Relaxed crystal structures

InBO3 (R-3c), relaxed in r2SCANh:
{"group": "R-3c", "cell": {"a": 4.826, "c": 15.475}, "sites": [["In", "6b", 0, 0, 0], ["B", "6a", 0, 0, 0.25], ["O", "18e", 0.2846, 0, 0.25]]}

LuBO3 (R-3c), relaxed in r2SCANh:
{"group": "R-3c", "cell": {"a": 4.908, "c": 16.151}, "sites": [["Lu", "6b", 0, 0, 0], ["B", "6a", 0, 0, 0.25], ["O", "18e", 0.2801, 0, 0.25]]}

BaHf(BO3)2 (R-3), relaxed in r2SCANh:
{"group": "R-3", "cell": {"a": 5.152, "c": 16.929}, "sites": [["Ba", "3a", 0, 0, 0], ["Hf", "3b", 0, 0, 0.5], ["B", "6c", 0, 0, 0.2377], ["O", "18f", 0.205, -0.0949, 0.2393]]}

HgHf(BO3)2 (R-3), relaxed in r2SCANh:
{"group": "R-3", "cell": {"a": 4.942, "c": 15.836}, "sites": [["Hg", "3a", 0, 0, 0], ["Hf", "3b", 0, 0, 0.5], ["B", "6c", 0, 0, 0.2442], ["O", "18f", 0.2571, -0.0373, 0.2437]]}

LuBO3 (Cmc21), relaxed in r2SCANh:
{"group": "Cmc2_1", "cell": {"a": 4.81, "b": 10.264, "c": 4.019}, "sites": [["Lu", "4a", 0, 0.3331, 0.47], ["B", "4a", 0, 0.0725, 0.3822], ["O", "4a", 0, 0.0577, 0.0218], ["O", "8b", 0.2462, 0.1505, 0.4648]]}

LuBO3 (P21), relaxed in r2SCANh:
{"group": "P2_1", "cell": {"a": 5.782, "b": 4.041, "c": 4.579, "beta": 109.73}, "sites": [["Lu", "2a", 0.2577, 0.48, 0.5437], ["B", "2a", 0.858, 0.4234, -0.0017], ["O", "2a", 0.8973, 0.062, -0.0035], ["O", "2a", 0.8346, 0.4933, 0.2984], ["O", "2a", 0.6487, 0.5106, 0.734]]}

LaBO3 (P21/m), relaxed in r2SCANh:
{"group": "P2_1/m", "cell": {"a": 6.427, "b": 5.079, "c": 4.182, "beta": 110.32}, "sites": [["La", "2e", 0.7757, 0.25, 0.1561], ["B", "2e", 0.2528, 0.25, 0.2554], ["O", "2e", 0.3836, 0.25, 1.0574], ["O", "4f", 0.1719, 0.0174, 0.3296]]}

LuBO3 (P21/m), relaxed in r2SCANh:
{"group": "P2_1/m", "cell": {"a": 6.019, "b": 4.97, "c": 3.776, "beta": 108.18}, "sites": [["Lu", "2e", 0.7863, 0.25, 0.1691], ["B", "2e", 0.2659, 0.25, 0.2563], ["O", "2e", 0.4126, 0.25, 0.05], ["O", "4f", 0.1708, 0.0125, 0.3262]]}

HgHf(BO3)2 (P1), relaxed in r2SCANh:
{"group": "P1", "cell": {"a": 6.299, "b": 4.976, "c": 3.624, "alpha": 89.06, "beta": 102.81, "gamma": 93.1}, "sites": [["Hf", "1a", 0.7585, 0.3524, 0.1573], ["Hg", "1a", 0.2572, 0.6597, 0.7185], ["B", "1a", 0.2461, 0.1598, 0.1945], ["B", "1a", 0.7486, 0.8178, 0.7658], ["O", "1a", 0.4343, 0.2677, 0.1063], ["O", "1a", 0.6303, 0.7405, 1.0261], ["O", "1a", 0.19, 0.8933, 0.1746], ["O", "1a", 0.7739, 0.0837, 0.6776], ["O", "1a", 0.1022, 0.3277, 0.2994], ["O", "1a", 0.8406, 0.5895, 0.6605]]}
